Relaxed surfaces of GeIr2O6 (P-421m)

Miller indices refer to the conventional cell with roughly a = 4.5 Å, c = 18.5 Å. A slab's termination, or an adsorbate's site, needn't be the most stable one. Unless it was free, the lattice is the bulk crystal's, which may come from another functional.

A (210) slab (16 Ge, 32 Ir and 96 O atoms), relaxed in RPBE with the first 48 atoms held:
144
Lattice="10.1905 0 0 0 18.6468 0 0 0 23.0369" pbc="T T F"
Ge 7.136 2.191 10.386
Ir 7.136 5.314 10.386
Ir 7.136 8.523 10.386
Ir 7.136 11.717 10.386
Ir 7.136 14.897 10.386
Ge 7.136 17.926 10.386
O 5.268 2.175 11.008
O 5.257 5.333 11.012
O 5.25 8.524 11.014
O 5.248 11.719 11.014
O 5.238 14.928 11.018
O 5.252 17.907 11.013
O 0.63 13.313 11.245
O 0.626 16.471 11.235
O 0.632 0.739 11.251
O 0.636 3.719 11.264
O 0.633 6.928 11.254
O 0.633 10.122 11.252
Ge 4.079 0.721 11.405
Ir 4.079 3.75 11.405
Ir 4.079 6.93 11.405
Ir 4.079 10.124 11.405
Ir 4.079 13.333 11.405
Ge 4.079 16.456 11.405
O 7.522 3.719 11.546
O 7.527 0.739 11.559
O 7.525 6.928 11.556
O 7.526 10.122 11.558
O 7.528 13.313 11.565
O 7.532 16.471 11.575
O 2.891 2.175 11.802
O 2.901 5.333 11.798
O 2.908 8.524 11.796
O 2.91 11.719 11.796
O 2.92 14.928 11.792
O 2.907 17.907 11.797
Ge 1.022 2.191 12.424
Ir 1.022 5.314 12.424
Ir 1.022 8.523 12.424
Ir 1.022 11.717 12.424
Ir 1.022 14.897 12.424
Ge 1.022 17.926 12.424
O 9.345 2.175 13.046
O 9.334 5.333 13.049
O 9.327 8.524 13.051
O 9.325 11.719 13.052
O 9.315 14.928 13.055
O 9.329 17.907 13.051
O 3.018 0.727 7.094
O 3.04 16.461 7.142
O 2.941 3.699 7.166
O 2.961 6.887 7.234
O 2.956 10.095 7.216
O 2.99 13.285 7.223
Ge 2.965 2.165 8.226
Ge 3.014 17.948 8.265
Ir 3.015 5.259 8.373
Ir 3.028 8.49 8.354
Ir 3.027 11.708 8.357
Ir 3.055 14.918 8.351
O 1.095 2.137 8.722
O 1.069 5.386 8.738
O 1.043 8.541 8.718
O 1.04 11.703 8.705
O 1.103 14.894 8.704
O 1.104 17.902 8.742
O 6.772 10.12 9.243
O 6.781 13.294 9.249
O 6.787 16.433 9.245
O 6.82 0.733 9.276
O 6.807 3.727 9.276
O 6.782 6.929 9.258
Ir 0.021 3.743 9.375
Ir 0.004 6.942 9.395
Ir -0.001 10.135 9.394
Ir 0.027 13.342 9.381
Ge 0.045 0.722 9.478
O 3.447 0.751 9.518
O 3.465 3.72 9.536
O 3.407 6.912 9.549
O 3.424 10.112 9.54
Ge 0.054 16.441 9.482
O 3.402 13.302 9.555
O 3.441 16.498 9.555
O 9.066 17.894 9.625
O 9.043 2.143 9.679
O 9.012 5.328 9.746
O 8.997 8.531 9.748
O 9.009 11.731 9.732
O 9.038 14.949 9.655
O 4.72 0.739 13.305
Ge 8.074 0.714 13.309
O 4.722 3.702 13.278
O 4.74 6.922 13.275
O 4.752 10.13 13.275
O 4.751 13.345 13.269
O 4.736 16.503 13.276
Ge 8.087 16.45 13.304
Ir 8.142 3.733 13.386
Ir 8.141 6.927 13.379
Ir 8.144 10.131 13.382
Ir 8.142 13.355 13.381
O 1.367 0.739 13.606
O 1.363 3.738 13.631
O 1.343 6.943 13.635
O 1.323 10.122 13.645
O 1.381 16.483 13.625
O 1.299 13.299 13.654
O 7.011 5.331 13.894
O 7.035 8.525 13.918
O 7.041 11.724 13.913
O 7.11 2.16 14.033
O 7.075 14.953 13.968
O 7.152 17.891 14.042
Ir 5.096 5.299 14.465
Ir 5.112 8.524 14.471
Ir 5.119 11.733 14.472
Ir 5.096 14.923 14.486
Ge 5.087 2.165 14.641
Ge 5.039 17.956 14.648
O 3.244 11.751 15.03
O 3.232 5.32 15.055
O 3.245 8.541 15.06
O 3.265 14.941 15.106
O 3.19 2.129 15.206
O 3.171 17.901 15.294
Ir 2.084 13.404 15.443
Ge 1.87 0.714 15.482
Ir 2.018 3.723 15.474
Ir 2.066 6.94 15.464
Ir 2.079 10.168 15.462
Ge 1.858 16.512 15.47
O 5.449 3.752 15.618
O 5.435 6.919 15.584
O 5.445 10.128 15.603
O 5.471 13.316 15.593
O 5.487 0.736 15.707
O 5.477 16.429 15.654
O 0.942 2.219 16.126
O 1.084 5.378 16.073
O 1.125 8.561 16.11
O 1.142 11.766 16.103
O 1.066 14.965 16.119
O 0.848 17.932 16.066

A (210) slab (16 Ge, 32 Ir and 96 O atoms), relaxed in RPBE with the first 84 atoms held:
144
Lattice="10.1905 0 0 0 18.6468 0 0 0 23.0369" pbc="T T F"
O 3.018 0.727 5.844
O 2.941 3.699 5.916
O 3.04 16.461 5.892
O 2.961 6.887 5.984
O 2.956 10.095 5.966
O 2.99 13.285 5.973
Ge 2.965 2.165 6.976
Ge 3.014 17.948 7.015
Ir 3.015 5.259 7.123
Ir 3.028 8.49 7.104
Ir 3.027 11.708 7.107
Ir 3.055 14.918 7.101
O 1.095 2.137 7.472
O 1.069 5.386 7.488
O 1.043 8.541 7.468
O 1.04 11.703 7.455
O 1.103 14.894 7.454
O 1.104 17.902 7.492
O 6.82 0.733 8.026
O 6.807 3.727 8.026
O 6.782 6.929 8.008
O 6.772 10.12 7.993
O 6.781 13.294 7.999
O 6.787 16.433 7.995
Ir 0.021 3.743 8.125
Ir 0.004 6.942 8.145
Ir -0.001 10.135 8.144
Ir 0.027 13.342 8.131
Ge 0.045 0.722 8.228
Ge 0.054 16.441 8.232
O 3.447 0.751 8.268
O 3.465 3.72 8.286
O 3.407 6.912 8.299
O 3.424 10.112 8.29
O 3.402 13.302 8.305
O 3.441 16.498 8.305
O 9.043 2.143 8.429
O 9.038 14.949 8.405
O 9.066 17.894 8.375
O 9.012 5.328 8.496
O 8.997 8.531 8.498
O 9.009 11.731 8.482
Ge 7.136 2.191 9.136
Ir 7.136 5.314 9.136
Ir 7.136 8.523 9.136
Ir 7.136 11.717 9.136
Ir 7.136 14.897 9.136
Ge 7.136 17.926 9.136
O 5.268 2.175 9.758
O 5.257 5.333 9.762
O 5.25 8.524 9.764
O 5.248 11.719 9.764
O 5.238 14.928 9.768
O 5.252 17.907 9.763
O 0.632 0.739 10.001
O 0.636 3.719 10.014
O 0.633 6.928 10.004
O 0.633 10.122 10.002
O 0.63 13.313 9.995
O 0.626 16.471 9.985
Ge 4.079 0.721 10.155
Ir 4.079 3.75 10.155
Ir 4.079 6.93 10.155
Ir 4.079 10.124 10.155
Ir 4.079 13.333 10.155
Ge 4.079 16.456 10.155
O 7.527 0.739 10.309
O 7.522 3.719 10.296
O 7.525 6.928 10.306
O 7.526 10.122 10.308
O 7.528 13.313 10.315
O 7.532 16.471 10.325
O 2.901 5.333 10.548
O 2.908 8.524 10.546
O 2.91 11.719 10.546
O 2.92 14.928 10.542
O 2.907 17.907 10.547
O 2.891 2.175 10.552
Ge 1.022 2.191 11.174
Ir 1.022 5.314 11.174
Ir 1.022 8.523 11.174
Ir 1.022 11.717 11.174
Ir 1.022 14.897 11.174
Ge 1.022 17.926 11.174
O 9.339 5.334 11.848
O 9.397 17.897 11.839
O 9.401 2.141 11.894
O 9.344 8.525 11.884
O 9.337 11.731 11.876
O 4.721 3.698 12.027
O 4.739 6.919 12.024
O 4.748 10.129 12.025
O 4.745 13.346 12.018
O 9.346 14.963 11.965
O 4.73 16.507 12.028
O 4.717 0.736 12.058
Ge 8.103 0.703 12.06
Ir 8.156 3.717 12.141
Ir 8.142 6.924 12.136
Ir 8.145 10.138 12.141
Ir 8.14 13.373 12.146
Ge 8.105 16.452 12.058
O 1.41 0.739 12.347
O 1.387 3.741 12.374
O 1.374 6.943 12.373
O 1.348 10.122 12.386
O 1.32 13.297 12.397
O 1.424 16.477 12.365
O 7.009 5.317 12.622
O 7.029 11.73 12.638
O 7.028 8.525 12.651
O 7.051 14.965 12.69
O 7.114 2.141 12.761
O 7.19 17.888 12.794
Ir 5.103 5.293 13.21
Ir 5.116 8.522 13.217
Ir 5.12 11.734 13.217
Ir 5.095 14.925 13.233
Ge 5.096 2.16 13.387
Ge 5.023 17.955 13.404
O 3.241 5.318 13.81
O 3.251 8.539 13.815
O 3.248 11.751 13.785
O 3.268 14.94 13.866
O 3.2 2.129 13.972
O 3.175 17.899 14.062
Ge 1.871 0.714 14.226
Ir 2.023 3.72 14.221
Ir 2.069 6.938 14.212
Ir 2.08 10.166 14.212
Ir 2.084 13.404 14.193
Ge 1.857 16.508 14.216
O 5.45 6.916 14.327
O 5.456 10.129 14.345
O 5.479 13.317 14.336
O 5.465 3.747 14.36
O 5.483 16.43 14.4
O 5.498 0.731 14.454
O 1.086 5.376 14.815
O 0.845 17.93 14.802
O 0.943 2.219 14.868
O 1.127 8.557 14.856
O 1.142 11.763 14.851
O 1.066 14.961 14.871

A (210) slab (16 Ge, 32 Ir and 96 O atoms), relaxed in RPBE with the first 96 atoms held:
144
Lattice="10.1905 0 0 0 18.6468 0 0 0 23.0369" pbc="T T F"
O 0.942 2.219 5.661
O 1.084 5.378 5.714
O 1.125 8.561 5.677
O 1.142 11.766 5.684
O 1.066 14.965 5.668
O 0.848 17.932 5.721
O 5.487 0.736 6.08
O 5.477 16.429 6.133
O 5.449 3.752 6.169
O 5.435 6.919 6.202
O 5.445 10.128 6.184
O 5.471 13.316 6.194
Ge 1.87 0.714 6.304
Ir 2.018 3.723 6.313
Ir 2.066 6.94 6.323
Ir 2.079 10.168 6.325
Ir 2.084 13.404 6.344
Ge 1.858 16.512 6.317
O 3.171 17.901 6.493
O 3.19 2.129 6.581
O 3.232 5.32 6.732
O 3.245 8.541 6.727
O 3.265 14.941 6.681
O 3.244 11.751 6.756
Ge 5.087 2.165 7.146
Ge 5.039 17.956 7.139
Ir 5.096 5.299 7.322
Ir 5.112 8.524 7.316
Ir 5.119 11.733 7.315
Ir 5.096 14.923 7.301
O 7.152 17.891 7.745
O 7.11 2.16 7.754
O 7.075 14.953 7.819
O 7.011 5.331 7.893
O 7.035 8.525 7.868
O 7.041 11.724 7.873
O 1.323 10.122 8.142
O 1.299 13.299 8.132
O 1.367 0.739 8.181
O 1.363 3.738 8.155
O 1.343 6.943 8.152
O 1.381 16.483 8.162
Ir 8.142 3.733 8.401
Ir 8.141 6.927 8.408
Ir 8.144 10.131 8.405
Ir 8.142 13.355 8.405
O 4.72 0.739 8.482
Ge 8.074 0.714 8.478
O 4.722 3.702 8.508
O 4.74 6.922 8.512
O 4.752 10.13 8.512
O 4.751 13.345 8.518
O 4.736 16.503 8.511
Ge 8.087 16.45 8.482
O 9.345 2.175 8.741
O 9.334 5.333 8.738
O 9.327 8.524 8.736
O 9.325 11.719 8.735
O 9.315 14.928 8.732
O 9.329 17.907 8.736
Ge 1.022 2.191 9.363
Ir 1.022 5.314 9.363
Ir 1.022 8.523 9.363
Ir 1.022 11.717 9.363
Ir 1.022 14.897 9.363
Ge 1.022 17.926 9.363
O 2.891 2.175 9.985
O 2.901 5.333 9.988
O 2.908 8.524 9.99
O 2.91 11.719 9.991
O 2.92 14.928 9.995
O 2.907 17.907 9.99
O 7.527 0.739 10.228
O 7.522 3.719 10.241
O 7.525 6.928 10.231
O 7.526 10.122 10.229
O 7.528 13.313 10.222
O 7.532 16.471 10.212
Ge 4.079 0.721 10.382
Ir 4.079 3.75 10.382
Ir 4.079 6.93 10.382
Ir 4.079 10.124 10.382
Ir 4.079 13.333 10.382
Ge 4.079 16.456 10.382
O 0.632 0.739 10.536
O 0.636 3.719 10.522
O 0.633 6.928 10.533
O 0.633 10.122 10.534
O 0.63 13.313 10.542
O 0.626 16.471 10.552
O 5.268 2.175 10.779
O 5.257 5.333 10.775
O 5.25 8.524 10.773
O 5.248 11.719 10.772
O 5.238 14.928 10.769
O 5.252 17.907 10.774
Ir 7.139 5.318 11.408
Ir 7.129 8.528 11.419
Ir 7.134 11.723 11.419
Ir 7.124 14.902 11.418
Ge 7.002 17.936 11.547
Ge 7.033 2.181 11.579
O 9.004 5.329 12.055
O 8.993 8.534 12.053
O 9.006 11.736 12.067
O 9.022 14.954 12.143
O 8.999 2.133 12.171
O 3.461 3.718 12.249
O 3.405 6.912 12.237
O 3.424 10.113 12.247
O 3.399 13.304 12.231
O 3.448 16.5 12.232
O 9.029 17.9 12.211
Ge 0.016 0.719 12.303
O 3.454 0.749 12.269
Ge 0.027 16.453 12.301
Ir 0.003 3.737 12.413
Ir 0 6.941 12.392
Ir 10.188 10.139 12.394
Ir 0.021 13.351 12.406
O 6.775 6.93 12.543
O 6.722 0.728 12.634
O 6.774 3.743 12.565
O 6.768 10.126 12.559
O 6.768 13.3 12.554
O 6.738 16.424 12.597
O 1.085 2.128 13.043
O 1.063 5.378 13.038
O 1.097 17.904 13.024
O 1.042 8.541 13.065
O 1.039 11.709 13.078
O 1.093 14.902 13.079
Ir 3.006 5.259 13.41
Ir 3.022 8.49 13.431
Ir 3.022 11.709 13.428
Ir 3.043 14.919 13.43
Ge 2.992 17.948 13.518
Ge 2.944 2.166 13.556
O 2.945 6.886 14.55
O 2.917 3.697 14.616
O 2.946 10.096 14.569
O 2.974 13.289 14.561
O 3.015 16.464 14.64
O 2.991 0.728 14.687

A (210) slab with O added as an adsorbate (16 Ge, 32 Ir and 97 O atoms), relaxed in RPBE with the first 84 atoms held:
145
Lattice="10.1905 0 0 0 18.6468 0 0 0 23.0369" pbc="T T F"
O 3.018 0.727 5.844
O 2.941 3.699 5.916
O 3.04 16.461 5.892
O 2.961 6.887 5.984
O 2.956 10.095 5.966
O 2.99 13.285 5.973
Ge 2.965 2.165 6.976
Ge 3.014 17.948 7.015
Ir 3.015 5.259 7.123
Ir 3.028 8.49 7.104
Ir 3.027 11.708 7.107
Ir 3.055 14.918 7.101
O 1.095 2.137 7.472
O 1.069 5.386 7.488
O 1.043 8.541 7.468
O 1.04 11.703 7.455
O 1.103 14.894 7.454
O 1.104 17.902 7.492
O 6.82 0.733 8.026
O 6.807 3.727 8.026
O 6.782 6.929 8.008
O 6.772 10.12 7.993
O 6.781 13.294 7.999
O 6.787 16.433 7.995
Ir 0.021 3.743 8.125
Ir 0.004 6.942 8.145
Ir -0.001 10.135 8.144
Ir 0.027 13.342 8.131
Ge 0.045 0.722 8.228
Ge 0.054 16.441 8.232
O 3.447 0.751 8.268
O 3.465 3.72 8.286
O 3.407 6.912 8.299
O 3.424 10.112 8.29
O 3.402 13.302 8.305
O 3.441 16.498 8.305
O 9.043 2.143 8.429
O 9.038 14.949 8.405
O 9.066 17.894 8.375
O 9.012 5.328 8.496
O 8.997 8.531 8.498
O 9.009 11.731 8.482
Ge 7.136 2.191 9.136
Ir 7.136 5.314 9.136
Ir 7.136 8.523 9.136
Ir 7.136 11.717 9.136
Ir 7.136 14.897 9.136
Ge 7.136 17.926 9.136
O 5.268 2.175 9.758
O 5.257 5.333 9.762
O 5.25 8.524 9.764
O 5.248 11.719 9.764
O 5.238 14.928 9.768
O 5.252 17.907 9.763
O 0.632 0.739 10.001
O 0.636 3.719 10.014
O 0.633 6.928 10.004
O 0.633 10.122 10.002
O 0.63 13.313 9.995
O 0.626 16.471 9.985
Ge 4.079 0.721 10.155
Ir 4.079 3.75 10.155
Ir 4.079 6.93 10.155
Ir 4.079 10.124 10.155
Ir 4.079 13.333 10.155
Ge 4.079 16.456 10.155
O 7.527 0.739 10.309
O 7.522 3.719 10.296
O 7.525 6.928 10.306
O 7.526 10.122 10.308
O 7.528 13.313 10.315
O 7.532 16.471 10.325
O 2.901 5.333 10.548
O 2.908 8.524 10.546
O 2.91 11.719 10.546
O 2.92 14.928 10.542
O 2.907 17.907 10.547
O 2.891 2.175 10.552
Ge 1.022 2.191 11.174
Ir 1.022 5.314 11.174
Ir 1.022 8.523 11.174
Ir 1.022 11.717 11.174
Ir 1.022 14.897 11.174
Ge 1.022 17.926 11.174
O 9.339 5.331 11.829
O 9.394 17.895 11.838
O 9.388 2.13 11.88
O 9.345 8.524 11.889
O 9.337 11.732 11.879
O 4.723 3.706 12.023
O 4.739 6.918 12.025
O 4.747 10.131 12.027
O 4.747 13.351 12.017
O 9.345 14.965 11.964
O 4.728 16.511 12.027
O 4.715 0.742 12.059
Ge 8.1 0.704 12.058
Ir 8.16 3.713 12.14
Ir 8.146 6.922 12.137
Ir 8.146 10.14 12.141
Ir 8.14 13.377 12.146
Ge 8.104 16.456 12.059
O 1.406 0.727 12.326
O 1.4 3.709 12.358
O 1.379 6.931 12.354
O 1.347 10.129 12.388
O 1.314 13.301 12.398
O 1.423 16.48 12.365
O 7.025 5.319 12.626
O 7.028 8.527 12.642
O 7.028 11.733 12.636
O 7.052 14.97 12.691
O 7.111 2.142 12.761
O 7.187 17.893 12.796
Ir 5.119 5.298 13.201
Ir 5.12 8.525 13.219
Ir 5.123 11.741 13.216
Ir 5.093 14.932 13.232
Ge 5.102 2.17 13.384
Ge 5.01 17.964 13.406
O 3.228 5.338 13.818
O 3.256 8.558 13.821
O 3.251 11.767 13.777
O 3.171 2.164 13.928
O 3.27 14.949 13.864
O 3.161 17.927 14.053
Ge 1.847 0.752 14.178
Ir 2.048 6.959 14.176
Ir 2.083 10.18 14.204
Ir 2.085 13.419 14.188
Ge 1.845 16.538 14.217
O 5.482 3.751 14.348
O 5.481 6.922 14.317
O 5.458 10.133 14.347
O 5.482 13.324 14.335
O 5.475 16.44 14.399
O 5.479 0.743 14.458
Ir 2.098 3.768 14.462
O 0.956 5.357 14.622
O 0.877 2.258 14.751
O 1.143 11.777 14.846
O 0.832 17.972 14.783
O 1.128 8.56 14.852
O 1.068 14.984 14.87
O 2.761 3.824 16.071

A (210) slab with O added as an adsorbate (16 Ge, 32 Ir and 97 O atoms), relaxed in RPBE with the first 96 atoms held:
145
Lattice="10.1905 0 0 0 18.6468 0 0 0 23.0369" pbc="T T F"
O 0.942 2.219 5.661
O 1.084 5.378 5.714
O 1.125 8.561 5.677
O 1.142 11.766 5.684
O 1.066 14.965 5.668
O 0.848 17.932 5.721
O 5.487 0.736 6.08
O 5.477 16.429 6.133
O 5.449 3.752 6.169
O 5.435 6.919 6.202
O 5.445 10.128 6.184
O 5.471 13.316 6.194
Ge 1.87 0.714 6.304
Ir 2.018 3.723 6.313
Ir 2.066 6.94 6.323
Ir 2.079 10.168 6.325
Ir 2.084 13.404 6.344
Ge 1.858 16.512 6.317
O 3.171 17.901 6.493
O 3.19 2.129 6.581
O 3.232 5.32 6.732
O 3.245 8.541 6.727
O 3.265 14.941 6.681
O 3.244 11.751 6.756
Ge 5.087 2.165 7.146
Ge 5.039 17.956 7.139
Ir 5.096 5.299 7.322
Ir 5.112 8.524 7.316
Ir 5.119 11.733 7.315
Ir 5.096 14.923 7.301
O 7.152 17.891 7.745
O 7.11 2.16 7.754
O 7.075 14.953 7.819
O 7.011 5.331 7.893
O 7.035 8.525 7.868
O 7.041 11.724 7.873
O 1.323 10.122 8.142
O 1.299 13.299 8.132
O 1.367 0.739 8.181
O 1.363 3.738 8.155
O 1.343 6.943 8.152
O 1.381 16.483 8.162
Ir 8.142 3.733 8.401
Ir 8.141 6.927 8.408
Ir 8.144 10.131 8.405
Ir 8.142 13.355 8.405
O 4.72 0.739 8.482
Ge 8.074 0.714 8.478
O 4.722 3.702 8.508
O 4.74 6.922 8.512
O 4.752 10.13 8.512
O 4.751 13.345 8.518
O 4.736 16.503 8.511
Ge 8.087 16.45 8.482
O 9.345 2.175 8.741
O 9.334 5.333 8.738
O 9.327 8.524 8.736
O 9.325 11.719 8.735
O 9.315 14.928 8.732
O 9.329 17.907 8.736
Ge 1.022 2.191 9.363
Ir 1.022 5.314 9.363
Ir 1.022 8.523 9.363
Ir 1.022 11.717 9.363
Ir 1.022 14.897 9.363
Ge 1.022 17.926 9.363
O 2.891 2.175 9.985
O 2.901 5.333 9.988
O 2.908 8.524 9.99
O 2.91 11.719 9.991
O 2.92 14.928 9.995
O 2.907 17.907 9.99
O 7.527 0.739 10.228
O 7.522 3.719 10.241
O 7.525 6.928 10.231
O 7.526 10.122 10.229
O 7.528 13.313 10.222
O 7.532 16.471 10.212
Ge 4.079 0.721 10.382
Ir 4.079 3.75 10.382
Ir 4.079 6.93 10.382
Ir 4.079 10.124 10.382
Ir 4.079 13.333 10.382
Ge 4.079 16.456 10.382
O 0.632 0.739 10.536
O 0.636 3.719 10.522
O 0.633 6.928 10.533
O 0.633 10.122 10.534
O 0.63 13.313 10.542
O 0.626 16.471 10.552
O 5.268 2.175 10.779
O 5.257 5.333 10.775
O 5.25 8.524 10.773
O 5.248 11.719 10.772
O 5.238 14.928 10.769
O 5.252 17.907 10.774
Ir 7.138 5.318 11.407
Ir 7.128 8.529 11.419
Ir 7.133 11.723 11.416
Ir 7.114 14.899 11.41
Ge 7.014 17.934 11.547
Ge 7.032 2.18 11.582
O 9.001 5.328 12.05
O 9.008 11.749 12.043
O 8.99 8.541 12.057
O 8.988 14.965 12.117
O 8.992 2.13 12.168
O 3.458 3.716 12.245
O 3.394 6.908 12.233
O 3.411 10.103 12.247
O 9.031 17.882 12.211
Ge 0.002 0.71 12.295
O 3.449 0.727 12.277
O 3.446 13.307 12.275
Ge 0.051 16.425 12.309
O 3.475 16.464 12.285
Ir 10.187 3.733 12.41
Ir 10.182 6.942 12.391
Ir 10.178 10.156 12.389
Ir 0 13.401 12.388
O 6.773 6.93 12.541
O 6.723 0.725 12.634
O 6.773 3.743 12.565
O 6.763 10.127 12.557
O 6.789 13.296 12.55
O 6.743 16.422 12.588
O 1.075 2.121 13.035
O 1.052 5.374 13.039
O 1.077 14.999 12.977
O 1.084 17.919 13.002
O 1.029 8.539 13.063
O 1.015 11.743 13.062
Ir 2.997 5.253 13.405
Ir 2.992 8.489 13.42
Ir 2.963 11.712 13.423
Ir 3.311 14.889 13.549
Ge 2.93 17.925 13.53
Ge 2.932 2.145 13.557
O 4.976 14.821 14.035
O 2.922 6.882 14.543
O 2.661 13.357 14.546
O 2.904 3.686 14.608
O 2.906 10.102 14.557
O 2.962 0.704 14.695
O 2.846 16.442 14.659

A (210) slab with Cl added as an adsorbate (1 Cl, 16 Ge, 32 Ir and 96 O atoms), relaxed in RPBE with the first 96 atoms held:
145
Lattice="10.1905 0 0 0 18.6468 0 0 0 23.0369" pbc="T T F"
O 0.942 2.219 5.661
O 1.084 5.378 5.714
O 1.125 8.561 5.677
O 1.142 11.766 5.684
O 1.066 14.965 5.668
O 0.848 17.932 5.721
O 5.487 0.736 6.08
O 5.477 16.429 6.133
O 5.449 3.752 6.169
O 5.435 6.919 6.202
O 5.445 10.128 6.184
O 5.471 13.316 6.194
Ge 1.87 0.714 6.304
Ir 2.018 3.723 6.313
Ir 2.066 6.94 6.323
Ir 2.079 10.168 6.325
Ir 2.084 13.404 6.344
Ge 1.858 16.512 6.317
O 3.171 17.901 6.493
O 3.19 2.129 6.581
O 3.232 5.32 6.732
O 3.245 8.541 6.727
O 3.265 14.941 6.681
O 3.244 11.751 6.756
Ge 5.087 2.165 7.146
Ge 5.039 17.956 7.139
Ir 5.096 5.299 7.322
Ir 5.112 8.524 7.316
Ir 5.119 11.733 7.315
Ir 5.096 14.923 7.301
O 7.152 17.891 7.745
O 7.11 2.16 7.754
O 7.075 14.953 7.819
O 7.011 5.331 7.893
O 7.035 8.525 7.868
O 7.041 11.724 7.873
O 1.323 10.122 8.142
O 1.299 13.299 8.132
O 1.367 0.739 8.181
O 1.363 3.738 8.155
O 1.343 6.943 8.152
O 1.381 16.483 8.162
Ir 8.142 3.733 8.401
Ir 8.141 6.927 8.408
Ir 8.144 10.131 8.405
Ir 8.142 13.355 8.405
O 4.72 0.739 8.482
Ge 8.074 0.714 8.478
O 4.722 3.702 8.508
O 4.74 6.922 8.512
O 4.752 10.13 8.512
O 4.751 13.345 8.518
O 4.736 16.503 8.511
Ge 8.087 16.45 8.482
O 9.345 2.175 8.741
O 9.334 5.333 8.738
O 9.327 8.524 8.736
O 9.325 11.719 8.735
O 9.315 14.928 8.732
O 9.329 17.907 8.736
Ge 1.022 2.191 9.363
Ir 1.022 5.314 9.363
Ir 1.022 8.523 9.363
Ir 1.022 11.717 9.363
Ir 1.022 14.897 9.363
Ge 1.022 17.926 9.363
O 2.891 2.175 9.985
O 2.901 5.333 9.988
O 2.908 8.524 9.99
O 2.91 11.719 9.991
O 2.92 14.928 9.995
O 2.907 17.907 9.99
O 7.527 0.739 10.228
O 7.522 3.719 10.241
O 7.525 6.928 10.231
O 7.526 10.122 10.229
O 7.528 13.313 10.222
O 7.532 16.471 10.212
Ge 4.079 0.721 10.382
Ir 4.079 3.75 10.382
Ir 4.079 6.93 10.382
Ir 4.079 10.124 10.382
Ir 4.079 13.333 10.382
Ge 4.079 16.456 10.382
O 0.632 0.739 10.536
O 0.636 3.719 10.522
O 0.633 6.928 10.533
O 0.633 10.122 10.534
O 0.63 13.313 10.542
O 0.626 16.471 10.552
O 5.268 2.175 10.779
O 5.257 5.333 10.775
O 5.25 8.524 10.773
O 5.248 11.719 10.772
O 5.238 14.928 10.769
O 5.252 17.907 10.774
Ir 7.141 5.319 11.409
Ir 7.127 8.528 11.42
Ir 7.133 11.723 11.419
Ir 7.125 14.904 11.418
Ge 7.003 17.941 11.546
Ge 7.037 2.184 11.587
O 9.009 5.337 12.041
O 9.007 2.151 12.137
O 8.991 8.534 12.066
O 9.005 11.741 12.066
O 9.022 14.961 12.147
O 3.462 3.717 12.249
O 3.405 6.912 12.236
O 3.424 10.109 12.247
O 3.4 13.302 12.232
O 3.447 16.498 12.232
O 9.03 17.914 12.206
Ge 0.017 0.741 12.299
O 3.46 0.745 12.272
Ge 0.025 16.468 12.301
Ir 0 6.952 12.385
Ir 10.188 10.145 12.393
Ir 0.02 13.359 12.405
O 6.746 3.749 12.549
Ir 10.151 3.759 12.543
O 6.764 6.928 12.536
O 6.72 0.729 12.635
O 6.767 10.126 12.559
O 6.768 13.301 12.553
O 6.74 16.426 12.595
O 1.11 2.129 12.999
O 1.1 5.41 12.963
O 1.096 17.91 13.022
O 1.046 8.549 13.056
O 1.04 11.713 13.071
O 1.092 14.905 13.077
Ir 2.996 5.247 13.408
Ir 3.024 8.482 13.434
Ir 3.024 11.705 13.429
Ir 3.04 14.918 13.43
Ge 2.987 17.947 13.519
Ge 2.942 2.158 13.558
O 2.956 3.7 14.615
O 2.957 6.878 14.552
O 2.946 10.092 14.567
O 2.974 13.287 14.559
O 3.011 16.46 14.639
O 2.992 0.723 14.69
Cl 9.423 3.803 14.709
